Relaxed structures: amorphous SiO2/HfO2 with an oxide layer of 75% Ce and 25% La

Each slab has the added oxide between SiO2 below and HfO2 above. Learned potentials melted, quenched and relaxed it. DFT then relaxed only its middle, for up to 12 steps.

A slab (Ce6Hf24La2O111Si24), relaxed in r2SCAN:
167
Lattice="10.5 0 0 0 10.5 0 0 0 30" pbc="T T F"
O 6.931 1.698 5.426
O 7.755 9.486 5.65
O 6.355 4.455 5.655
O 8.863 3.273 5.774
O 6.727 7.056 5.925
O 9.401 7.14 6.013
Si 7.271 3.165 6.069
Si 6.895 0.259 6.227
O 5.298 10.439 6.229
O 0.881 2.665 6.262
O 4.234 6.1 6.34
Si 8.002 7.991 6.311
Si 5.842 5.8 6.47
O 1.516 6.285 6.478
O 3.029 1.208 6.847
Si 10.006 3.238 6.912
O 3.01 3.944 6.87
Si 10.464 6.344 7.019
Si 2.876 5.554 7.063
Si 2.219 2.569 7.181
Si 4.367 0.51 7.433
O 10.113 4.796 7.357
O 7.133 3.147 7.682
O 7.339 0.576 7.786
O 8.03 8.326 7.896
O 6.109 5.636 8.057
O 9.803 2.257 8.23
O 5.075 1.674 8.335
O 10.271 7.116 8.443
O 4.183 9.731 8.395
Si 6.678 1.872 8.553
O 2.779 5.827 8.663
O 1.797 2.549 8.761
Si 8.895 7.682 9.101
Si 6.662 5.671 9.584
O 8.106 6.363 9.636
O 1.981 10.473 9.667
Si 9.274 2.284 9.752
Si 3.365 9.636 9.763
O 7.683 1.855 9.862
Si 1.418 1.478 10.029
O 3.382 8.055 9.994
Si 2.672 6.623 10.094
O 6.713 4.164 10.207
O 10.306 1.135 10.299
O 9.095 8.752 10.257
O 9.601 3.65 10.511
O 5.692 6.46 10.627
O 1.315 7.09 10.911
O 4.122 10.362 10.954
O 5.439 2.113 11.249
O 3.354 5.602 11.191
O 1.863 2.097 11.461
O 6.684 10.218 11.534
Si 6.38 3.384 11.593
Si 5.329 0.561 11.711
Si 4.827 5.87 11.874
La 0.493 4.101 12.143
Ce 8.533 9.37 12.154
O 5.503 4.484 12.436
Si 1.32 7.851 12.425
O 0.208 9.051 12.522
O 7.558 2.926 12.6
O 7.901 7.395 12.722
O 4.706 6.836 13.137
O 2.596 8.679 13.067
O 4.827 0.537 13.255
O 10.007 2.062 13.314
O 1.064 6.541 13.321
La 1.661 0.508 13.616
O 9.315 5.226 13.608
Si 8.464 2.168 13.751
O 7.818 0.653 13.948
Si 8.265 6.424 13.935
O 1.154 4.104 14.635
O 3.826 4.13 14.674
Hf 5.97 0.224 14.791
Ce 4.131 8.044 14.763
O 7.055 5.893 14.907
O 6.125 8.75 14.892
Hf 0.282 5.928 15.089
O 9.193 7.29 15.053
O 8.157 2.962 15.151
Si 2.485 3.626 15.414
O 0.673 10.214 15.4
O 2.565 2.037 15.571
Ce 5.747 4.174 15.573
O 5.544 1.948 15.703
O 4.088 10.174 15.703
O 1.894 6.876 15.947
O 4.386 6.259 16.308
O 9.684 5.135 16.624
O 2.436 4.46 16.888
Si 2.906 6.072 16.926
Hf 3.983 1.318 17.044
Hf 8.889 3.23 17.03
Ce 8.043 6.814 17.045
O 7.109 4.541 17.349
Hf 0.332 10.216 17.282
O 9.956 1.557 17.56
O 9.315 8.935 17.688
O 4.742 3.075 17.807
O 7.547 2.12 18.072
O 1.853 9.153 18.085
O 2.319 1.527 18.22
O 6.399 7.298 18.179
O 5.21 0.25 18.301
O 2.746 6.457 18.482
O 9.309 3.659 19.042
O 9.194 6.736 19.009
Hf 6.388 3.488 19.073
Ce 2.684 4.077 19.489
Hf 9.108 1.59 19.628
Hf 2.374 8.127 19.646
O 0.047 10.454 19.606
O 4.769 4.856 19.665
Hf 9.221 8.731 19.72
O 7.927 10.351 19.77
Hf 5.88 6.511 19.975
Hf 1.969 0.891 20.052
O 0.958 5.033 20.088
O 7.323 5.073 20.103
Ce 5.729 10.139 20.113
Hf 9.453 5.222 20.218
O 3.339 9.93 20.184
O 0.511 2.304 20.526
O 3.592 2.354 20.471
O 7.356 2.376 20.541
O 4.25 7.663 20.467
O 0.529 7.967 20.5
O 7.367 7.96 20.567
O 2.224 1.1 22.149
O 5.727 1.101 22.148
O 9.222 1.094 22.146
O 2.218 6.349 22.147
O 9.227 6.344 22.145
O 5.725 6.351 22.144
O 2.225 3.625 22.337
O 5.724 3.627 22.335
O 9.224 3.62 22.341
O 2.224 8.875 22.338
O 5.724 8.877 22.336
O 9.226 8.872 22.338
Hf 0.474 2.506 22.63
Hf 3.974 2.51 22.63
Hf 7.473 2.507 22.631
Hf 0.473 7.755 22.631
Hf 3.972 7.761 22.627
Hf 7.473 7.758 22.626
Hf 2.224 5.093 23.729
Hf 5.724 5.094 23.726
Hf 9.224 5.092 23.729
Hf 2.224 10.342 23.73
Hf 5.725 10.343 23.729
Hf 9.224 10.341 23.729
O 0.472 1.132 24.101
O 3.974 1.135 24.101
O 7.474 1.134 24.105
O 0.471 6.383 24.106
O 3.972 6.385 24.097
O 7.473 6.385 24.097
O 0.475 3.942 24.156
O 3.975 3.944 24.155
O 7.471 3.944 24.156
O 0.475 9.191 24.157
O 3.975 9.193 24.157
O 7.473 9.193 24.152

A slab (Ce6Hf24La2O111Si24), relaxed in r2SCAN:
167
Lattice="10.5 0 0 0 10.5 0 0 0 30" pbc="T T F"
O 0.493 5.216 5.403
O 2.573 7.153 5.591
O 10.473 7.84 5.846
O 10.097 2.412 6.007
Si 1.056 6.641 6.029
O 5.292 7.533 6.111
O 3.752 9.564 6.143
O 7.954 8.522 6.256
Si 0.107 3.94 6.395
Si 3.743 7.962 6.443
O 7.368 5.939 6.471
O 5.491 1.182 6.609
Si 6.806 7.455 6.726
O 10.063 10.273 6.733
Si 9.496 8.738 6.798
O 2.925 1.389 6.882
Si 4.159 0.345 7.035
O 8.011 1.134 7.143
Si 9.605 1.288 7.115
O 1.523 3.655 7.099
O 6.892 3.44 7.263
O 9.396 4.462 7.333
Si 6.64 1.864 7.54
Si 7.82 4.749 7.496
O 1.114 6.364 7.621
Si 2.595 2.684 7.773
O 3.295 7.754 8.008
O 3.906 3.559 8.092
O 6.683 7.696 8.338
O 9.544 8.254 8.36
O 10.08 1.79 8.609
O 5.128 5.672 8.56
O 4.412 10.347 8.572
Si 2.109 6.927 8.753
O 7.615 5.301 9.015
O 6.284 1.548 9.106
O 2.072 2.208 9.209
Si 4.027 4.717 9.213
Si 6.416 6.373 9.223
O 2.745 5.669 9.57
Si 5.326 0.422 9.786
O 1.25 7.809 9.819
Si 10.057 7.933 9.826
Si 0.574 2.069 9.871
O 9.45 6.624 10.452
O 6.042 9.654 10.47
O 0.207 3.444 10.649
O 4.502 4.03 10.597
O 6.349 6.967 10.751
O 9.652 9.168 10.76
O 4.548 1.347 10.851
O 0.454 0.895 10.965
Si 5.063 2.764 11.466
Si 5.842 8.397 11.491
O 6.684 2.9 11.636
Si 10.32 10.181 11.843
O 4.346 8.212 11.979
Si 0.081 3.813 12.243
La 2.185 7.492 12.359
O 0.135 5.391 12.536
Ce 8.638 6.594 12.486
O 7.086 8.583 12.629
O 8.978 0.151 12.698
O 0.952 9.423 12.671
O 9.132 3.166 12.781
Si 7.5 3.445 12.94
O 4.488 2.781 12.965
O 1.2 3.025 13.103
O 7.301 5.02 13.111
O 6.261 0.375 13.195
Si 7.602 10.013 13.394
O 3.357 5.678 13.65
O 9.458 7.805 13.789
O 7.179 2.59 14.303
Ce 2.889 3.483 14.339
O 3.232 1.087 14.54
Hf 5.299 1.433 14.604
O 1.882 7.465 14.735
O 8.07 10.101 14.974
Ce 9.283 1.927 15.146
Si 3.075 6.441 15.071
O 0.584 0.697 15.219
O 4.758 3.242 15.511
La 10.471 8.716 15.612
Si 2.149 0.773 15.749
O 10.273 3.54 15.795
O 4.306 7.062 15.899
O 5.515 0.089 16.025
O 2.644 5.123 15.983
O 2.335 9.794 16.353
O 9.982 6.534 16.517
O 2.372 2.089 16.673
O 7.091 5.858 16.826
Ce 5.185 4.993 17.007
O 8.222 1.423 17.104
Hf 7.081 10.056 17.118
Ce 0.711 5.027 17.159
O 8.504 8.631 17.174
Ce 3.759 8.64 17.564
Hf 8.462 6.722 17.899
O 1.956 7.271 17.994
O 5.808 8.694 18.136
O 3.962 3.706 18.456
O 1.003 0.782 18.648
O 6.537 3.865 18.662
O 4.747 6.238 18.674
O 3.747 0.285 18.787
O 6.453 0.679 18.752
Hf 2.606 2.051 18.778
O 1.288 3.73 18.757
O 9.479 4.979 18.756
Hf 7.62 2.269 18.899
O 10.129 7.543 19.288
O 7.591 7.309 19.696
Hf 1.629 7.538 19.918
O 3.548 8.243 19.92
O 9.238 2.4 20.01
O 8.811 10.084 19.974
Hf 5.092 3.911 20.145
Hf 5.498 7.481 20.102
Hf 5.084 0.554 20.249
Hf 10.48 0.657 20.247
Hf 0.018 4.029 20.25
O 3.859 2.238 20.461
Hf 9.011 8.296 20.647
O 6.369 2.294 20.717
O 1.123 2.323 20.844
O 1.153 5.757 20.782
O 0.839 9.269 20.816
O 5.945 5.675 20.894
O 6.098 9.341 20.864
O 4.978 0.561 22.445
O 10.228 0.558 22.441
O 4.978 4.065 22.448
O 10.229 4.059 22.437
O 4.977 7.561 22.448
O 10.226 7.559 22.438
O 2.257 0.557 22.645
O 7.507 0.557 22.632
O 2.259 4.056 22.642
O 7.508 4.057 22.633
O 2.258 7.559 22.643
O 7.504 7.555 22.64
Hf 1.145 2.307 22.927
Hf 6.393 2.307 22.923
Hf 1.145 5.807 22.923
Hf 6.39 5.805 22.931
Hf 1.144 9.307 22.926
Hf 6.393 9.307 22.925
Hf 3.732 0.557 24.033
Hf 8.978 0.555 24.024
Hf 3.73 4.057 24.034
Hf 8.981 4.055 24.022
Hf 3.73 7.557 24.035
Hf 8.981 7.554 24.024
O 5.028 2.311 24.4
O 7.834 2.305 24.446
O 10.276 2.31 24.398
O 5.027 5.808 24.409
O 10.276 5.805 24.395
O 5.029 9.31 24.404
O 7.836 9.308 24.447
O 10.277 9.304 24.398
O 2.585 2.308 24.459
O 2.584 5.808 24.454
O 7.835 5.803 24.452
O 2.586 9.308 24.458

A slab (Ce6Hf24La2O111Si24), relaxed in r2SCAN:
167
Lattice="10.5 0 0 0 10.5 0 0 0 30" pbc="T T F"
O 1.396 0.926 5.461
O 4.021 1.155 5.503
O 2.792 8.955 5.508
O 6.609 2.054 5.657
O 0.823 3.657 5.767
Si 2.76 0.124 5.921
O 9.337 1.757 5.909
O 4.731 3.863 6.031
O 4.261 6.503 5.958
Si 0.438 2.083 6.151
Si 5.057 2.26 6.189
Si 2.963 7.455 6.339
O 1.676 6.366 6.356
O 9.622 5.495 6.568
Si 7.914 2.068 6.662
Si 0.707 5.04 6.705
Si 5.08 5.308 6.756
O 6.716 5.609 6.769
Si 8.201 5.135 7.338
O 8.079 3.522 7.366
O 2.84 0.066 7.541
O 0.707 1.94 7.733
O 5.08 1.998 7.802
O 3.342 8.028 7.816
O 7.493 1.018 7.852
O 5.368 9.921 8.115
O 1.086 4.467 8.217
O 4.499 5.243 8.286
Si 3.788 9.513 8.309
Si 6.01 0.874 8.531
O 8.447 5.785 8.795
Si 0.792 3.009 8.936
O 9.846 3.469 9.647
Si 4.353 5.646 9.81
O 5.283 6.975 9.908
O 1.898 2.58 10.003
O 3.896 9.298 9.989
O 6.101 1.108 10.112
Si 8.913 4.783 10.073
O 2.885 5.928 10.467
Si 5.152 8.392 10.633
O 6.573 9.153 10.644
O 7.507 4.221 10.687
O 4.926 4.431 10.713
Si 6.729 0.154 11.306
O 9.566 5.594 11.291
O 8.256 0.685 11.529
Si 1.676 2.594 11.621
Si 6.24 4.46 11.639
O 0.248 1.863 11.818
Si 2.43 5.588 12.004
O 1.701 4.152 12.11
O 1.598 9.343 12.075
O 4.69 8.062 12.189
O 2.813 1.783 12.383
O 5.684 0.201 12.538
Si 9.395 1.332 12.494
O 6.253 5.879 12.495
O 1.309 6.653 12.538
O 6.196 3.27 12.731
Ce 3.434 10.309 12.806
O 3.702 5.75 13.004
O 8.765 2.718 13.105
Si 1.322 8.185 13.145
Si 5.008 6.729 13.171
O 7.855 9.075 13.321
Ce 9.507 5.697 13.476
O 9.833 0.299 13.673
Si 7.311 2.892 13.834
O 10.34 8.188 13.845
O 2.519 8.382 14.204
Si 9.181 9.344 14.158
O 6.976 1.609 14.715
O 0.068 4.493 14.7
O 5.2 7.279 14.667
O 3.976 0.088 14.804
O 8.133 6.584 14.755
La 6.363 9.848 14.909
O 7.545 4.002 14.979
O 8.757 9.431 15.715
Ce 0.046 2.92 16.225
Ce 3.445 7.962 16.247
O 2.076 2.537 16.504
O 1.75 6.515 16.552
O 9.011 1.621 16.677
Hf 7.223 2.638 16.663
Ce 7.512 5.986 16.651
Ce 3.623 1.067 16.818
O 5.643 1.432 16.885
O 5.175 9.146 16.891
O 2.374 9.607 17.031
O 6.024 4.322 17.132
O 9.521 6.943 17.056
O 8.895 4.211 17.169
Si 0.519 6.675 17.544
La 9.127 9.345 18.102
O 7.081 7.801 18.411
O 0.736 7.941 18.579
O 0.5 5.478 18.714
O 3.762 7.982 18.739
O 7.384 2.747 18.79
O 3.831 2.766 18.771
O 0.379 2.957 18.787
O 7.21 10.489 18.813
O 0.561 0.126 18.853
O 3.889 0.091 18.93
O 3.836 5.269 18.93
O 7.415 5.309 19.042
Hf 5.617 9.214 18.957
Hf 9.083 4.011 19.249
Hf 5.577 4.065 19.167
Hf 2.169 9.36 19.199
Hf 2.182 3.964 19.254
O 9.144 7.814 20.259
Hf 7.388 1.284 20.377
Hf 0.315 1.384 20.397
Hf 3.862 6.7 20.385
Hf 7.382 6.823 20.352
Hf 3.941 1.45 20.459
Hf 0.358 6.79 20.475
O 5.617 7.87 20.534
O 5.646 2.586 20.59
O 9.1 2.566 20.614
O 2.129 2.578 20.657
O 2.107 7.87 20.692
O 5.612 0.044 20.837
O 9.132 0.115 20.84
O 2.078 5.291 20.823
O 5.592 5.342 20.825
O 9.282 5.313 20.837
O 2.163 0.072 20.878
O 0.381 1.214 22.514
O 3.891 1.214 22.516
O 7.381 1.215 22.517
O 0.386 6.466 22.514
O 3.889 6.463 22.515
O 7.383 6.465 22.515
O 0.386 3.934 22.703
O 3.888 3.933 22.705
O 7.39 3.935 22.707
O 0.381 9.186 22.717
O 3.885 9.185 22.714
O 7.379 9.184 22.716
Hf 2.137 5.048 22.992
Hf 9.137 5.049 22.993
Hf 5.638 5.051 22.992
Hf 2.133 10.296 22.998
Hf 5.633 10.301 23.003
Hf 9.13 10.298 23
Hf 0.383 2.462 24.097
Hf 3.885 2.462 24.099
Hf 7.385 2.463 24.101
Hf 0.382 7.708 24.103
Hf 3.884 7.709 24.103
Hf 7.38 7.709 24.104
O 2.133 1.163 24.47
O 5.634 1.166 24.48
O 9.131 1.163 24.473
O 2.134 3.604 24.517
O 5.636 3.609 24.518
O 9.138 3.607 24.523
O 2.133 6.409 24.47
O 5.634 6.412 24.474
O 9.134 6.411 24.472
O 2.133 8.852 24.526
O 5.63 8.856 24.532
O 9.129 8.853 24.528

A slab (Ce6Hf24La2O111Si24), relaxed in r2SCAN:
167
Lattice="10.5 0 0 0 10.5 0 0 0 30" pbc="T T F"
O 1.267 0.123 5.482
O 0.49 7.967 5.587
O 6.557 0.323 5.676
O 2.345 2.781 5.654
O 9.202 10.196 5.723
O 3.813 0.568 5.794
O 9.549 5.747 5.975
Si 2.338 1.19 6.112
O 1.743 5.409 6.139
O 5.148 8.707 6.083
Si 0.176 9.542 6.054
O 7.135 4.186 6.3
Si 5.132 10.328 6.339
O 4.388 4.452 6.367
Si 0.481 6.482 6.372
O 7.004 6.656 6.396
Si 2.765 4.144 6.509
Si 7.849 10.387 6.607
Si 8.097 5.47 6.676
Si 6.256 7.944 7.014
Si 5.749 4.013 7.191
O 7.51 8.94 7.278
O 1.971 1.234 7.695
O 5.652 2.505 7.745
O 0.181 9.492 7.668
O 7.8 0.941 7.869
O 0.517 6.892 7.946
O 5.297 0.058 7.965
O 2.685 3.723 8.079
O 8.501 5.274 8.251
O 5.387 7.601 8.345
Si 6.307 1.23 8.516
O 5.978 4.854 8.581
Si 0.326 8.301 8.737
Si 2.272 2.344 8.825
Si 7.355 5.19 9.403
O 9.391 7.956 9.484
O 0.96 2.992 9.684
Si 5.664 7.425 9.943
O 6.504 1.314 10.091
O 3.11 1.703 10.068
O 7.042 6.595 10.118
O 1.169 8.057 10.117
O 0.092 5.562 10.17
O 2.698 4.76 10.406
O 7.697 4.197 10.638
Si 1.108 4.372 10.552
Si 10.303 7.113 10.562
O 4.441 6.654 10.68
O 5.879 8.759 10.813
Si 3.955 5.257 11.293
O 5.218 4.233 11.378
Si 6.31 1.18 11.686
Si 3.211 1.447 11.692
O 4.758 1.244 11.991
Si 6.739 4.025 11.962
O 9.76 7.283 12.025
O 2.523 0.077 12.218
O 0.867 4.292 12.175
O 6.982 2.457 12.431
Si 6.085 8.947 12.432
O 6.885 10.386 12.448
O 2.741 2.665 12.669
O 3.314 5.295 12.804
Si 2.168 4.137 13.132
O 4.598 9.064 13.078
O 6.996 4.776 13.339
O 6.924 7.885 13.285
O 2.054 8.242 13.389
Si 3.058 9.516 13.366
Ce 0.049 7.652 13.897
O 0.757 1.629 14.55
O 9.344 5.886 14.487
O 1.9 4.316 14.697
O 4.562 2.317 14.887
Ce 7.02 6.411 14.935
O 3.107 10.192 14.854
O 10.335 9.553 15.078
La 6.752 2.625 15.267
Si 10.33 0.693 15.445
Ce 2.706 2.045 15.54
O 8.845 1.237 15.708
O 5.497 4.904 15.68
O 5.176 7.487 15.704
O 0.626 7.077 15.961
Ce 3.726 5.833 16.087
O 6.326 0.383 16.328
Ce 10.007 5.187 16.341
Ce 4.785 9.59 16.452
O 8.227 4.155 16.615
O 8.204 7.041 16.633
O 0.652 0.458 16.879
Hf 0.872 8.897 16.91
O 2.995 3.935 17.009
O 2.799 7.942 17.003
O 3.555 0.813 17.233
La 8.329 0.534 18.004
O 9.764 8.806 18.135
O 6.862 2.435 18.547
O 9.624 2.579 18.476
O 9.524 5.649 18.511
O 4.157 5.899 18.517
O 6.936 9.042 18.544
O 6.948 5.728 18.74
O 1.631 5.848 18.738
Hf 8.182 7.409 18.689
O 1.661 9.272 18.821
O 4.233 9.254 18.776
O 1.925 2.301 18.92
Hf 8.204 3.996 18.915
Hf 2.837 4.176 18.982
Hf 2.872 0.476 19.078
Hf 2.997 7.538 19.11
O 9.691 0.457 20.047
O 4.497 3.857 20.052
O 4.418 0.816 20.205
Hf 0.253 2.269 20.162
Hf 5.578 5.755 20.178
Hf 5.743 9.226 20.202
Hf 5.824 2.232 20.268
Hf 0.232 5.766 20.262
O 9.57 7.505 20.321
Hf 0.179 9.246 20.269
O 9.6 4.037 20.496
O 4.446 7.469 20.509
O 6.935 7.51 20.629
O 1.61 0.464 20.742
O 6.896 0.464 20.673
O 6.957 4.014 20.692
O 1.632 4.105 20.69
O 1.644 7.522 20.704
O 0.504 2.261 22.348
O 5.748 5.761 22.338
O 5.75 9.257 22.347
O 5.75 2.267 22.353
O 0.496 5.765 22.352
O 0.497 9.256 22.354
O 3.028 2.26 22.547
O 8.277 2.264 22.541
O 3.022 5.761 22.54
O 3.025 9.259 22.541
O 8.275 5.764 22.551
O 8.276 9.265 22.554
Hf 1.913 0.51 22.833
Hf 7.164 0.514 22.837
Hf 1.912 4.01 22.831
Hf 7.161 4.014 22.832
Hf 1.907 7.511 22.835
Hf 7.163 7.513 22.832
Hf 4.496 2.261 23.936
Hf 9.748 2.263 23.93
Hf 4.498 5.76 23.923
Hf 9.746 5.762 23.939
Hf 4.496 9.258 23.929
Hf 9.748 9.262 23.941
O 0.541 0.512 24.304
O 5.79 0.51 24.305
O 0.541 4.014 24.303
O 5.79 4.017 24.304
O 0.54 7.513 24.313
O 5.789 7.507 24.3
O 3.35 0.509 24.36
O 8.601 0.519 24.365
O 3.35 4.012 24.357
O 8.599 4.011 24.361
O 3.349 7.51 24.356
O 8.598 7.513 24.366

A slab (Ce6Hf24La2O111Si24), relaxed in r2SCAN:
167
Lattice="10.5 0 0 0 10.5 0 0 0 30" pbc="T T F"
O 7.506 3.908 5.374
O 5.923 6.235 5.564
O 10.264 2.8 5.651
Si 6.281 4.722 6.135
Si 8.931 3.667 6.16
O 4.933 3.802 6.207
O 3.517 6.931 6.192
O 5.306 8.948 6.205
O 1.143 0.468 6.281
O 2.437 2.69 6.288
Si 5.055 7.336 6.429
O 4.754 1.205 6.499
O 9.44 5.187 6.47
Si 0.943 2.064 6.567
O 1.452 8.335 6.687
Si 3.985 2.627 6.836
O 1.377 5.684 7.012
Si 2.263 7.018 7.196
Si 4.836 10.209 7.164
Si 1.723 9.815 7.266
O 8.547 2.899 7.543
O 6.855 5.044 7.624
O 3.308 9.922 7.591
Si 10.419 5.594 7.691
O 5.298 7.05 8.016
O 0.447 2.175 8.136
O 3.798 2.827 8.44
O 10.167 6.987 8.467
O 5.816 10.239 8.47
Si 6.586 6.3 8.608
Si 9.658 3 8.721
O 7.691 7.498 8.674
O 1.031 9.946 8.688
O 2.628 7.058 8.776
O 10.247 4.505 8.873
Si 9.063 7.472 9.546
Si 5.615 0.197 10.039
Si 3.964 2.867 10.034
O 9.54 8.951 9.97
O 9.125 2.434 10.113
O 6.356 5.874 10.131
Si 0.582 9.397 10.139
O 5.144 1.749 10.2
Si 2.459 6.931 10.365
O 2.452 2.889 10.681
O 4.504 4.253 10.659
O 7.035 10.33 10.744
O 9.065 6.553 10.831
O 1.556 8.221 10.754
O 1.871 5.527 10.893
O 3.979 6.904 11.024
Si 5.093 5.665 11.102
O 4.508 9.995 11.075
O 0.485 0.016 11.31
Si 9.271 3.029 11.613
Si 1.767 4.067 11.611
O 0.166 3.867 11.771
O 8.057 3.862 12.146
Si 7.127 9.702 12.25
O 6.715 8.172 12.493
Si 4.466 0.11 12.623
Si 10.091 0.236 12.629
O 3.923 1.613 12.641
O 5.616 5.782 12.598
O 9.623 1.8 12.66
La 8.116 6.085 12.731
O 8.644 9.959 12.816
O 6.038 0.053 13.147
O 2.309 3.951 13.156
Ce 4.573 7.504 13.608
O 3.596 9.649 13.611
O 2.781 6.93 14.035
O 0.339 10.414 14.003
Hf 3.66 2.742 14.192
O 5.182 3.932 14.294
O 9.468 5.007 14.602
O 8.939 7.795 14.681
Ce 0.017 3.068 14.752
O 1.985 1.874 15.094
O 4.543 1.369 15.364
O 5.146 6.365 15.448
Si 5.419 4.77 15.639
Ce 8.915 9.968 15.555
Ce 2.338 10.247 15.603
O 9.181 1.809 15.654
O 6.943 4.545 16.21
La 2.285 6.076 16.169
Ce 8.946 6.382 16.244
O 6.946 0.59 16.382
O 0.411 9.727 16.444
O 0.696 4.092 16.535
O 4.137 4.173 16.533
Si 5.361 0.715 16.576
O 2.696 8.221 16.837
O 4.438 9.898 16.777
O 8.013 8.388 16.95
O 0.255 7.091 17.135
Ce 7.588 2.9 17.645
O 5.263 1.733 17.892
O 9.541 2.309 18.291
O 9.171 4.878 18.264
Hf 0.534 8.858 18.347
O 2.208 2.399 18.362
O 2.393 4.961 18.413
O 9.292 10.178 18.427
O 2.205 10.263 18.354
Hf 3.955 3.433 18.548
Hf 0.567 3.653 18.544
Hf 3.809 8.873 18.529
O 5.852 4.24 18.634
O 5.831 9.57 18.82
Hf 7.756 8.827 18.884
O 4.349 7.007 19.3
O 7.251 6.958 19.388
O 1.978 7.896 19.422
O 9.59 7.825 19.465
O 7.396 1.879 19.608
Hf 5.708 0.752 19.975
Hf 2.205 1.005 19.975
Hf 9.376 1.009 19.968
Hf 5.829 5.685 19.969
Hf 9.108 5.956 19.955
Hf 2.476 6.122 20.015
O 4.087 2.036 20.108
O 0.54 2.245 20.25
O 0.541 5.084 20.266
O 3.9 9.995 20.404
O 0.525 10.15 20.41
O 3.988 4.71 20.454
O 7.632 10.074 20.543
O 7.583 4.749 20.568
O 2.28 0.726 22.123
O 5.781 0.73 22.123
O 9.281 0.725 22.124
O 2.279 5.973 22.107
O 5.777 5.978 22.106
O 9.283 5.974 22.11
O 2.28 3.444 22.307
O 5.782 3.449 22.31
O 9.284 3.444 22.305
O 2.279 8.699 22.314
O 5.782 8.702 22.317
O 9.28 8.698 22.314
Hf 0.532 4.561 22.589
Hf 4.03 4.56 22.588
Hf 7.534 4.56 22.586
Hf 0.53 9.813 22.606
Hf 4.03 9.813 22.605
Hf 7.532 9.814 22.607
Hf 2.281 1.976 23.705
Hf 5.782 1.978 23.705
Hf 9.283 1.978 23.704
Hf 2.279 7.219 23.696
Hf 5.78 7.22 23.696
Hf 9.28 7.222 23.697
O 0.534 0.679 24.081
O 4.032 0.678 24.08
O 7.532 0.681 24.082
O 0.531 3.123 24.123
O 4.03 3.121 24.121
O 7.534 3.123 24.12
O 0.533 5.924 24.066
O 4.029 5.923 24.064
O 7.529 5.926 24.06
O 0.528 8.366 24.127
O 4.029 8.364 24.125
O 7.531 8.366 24.129
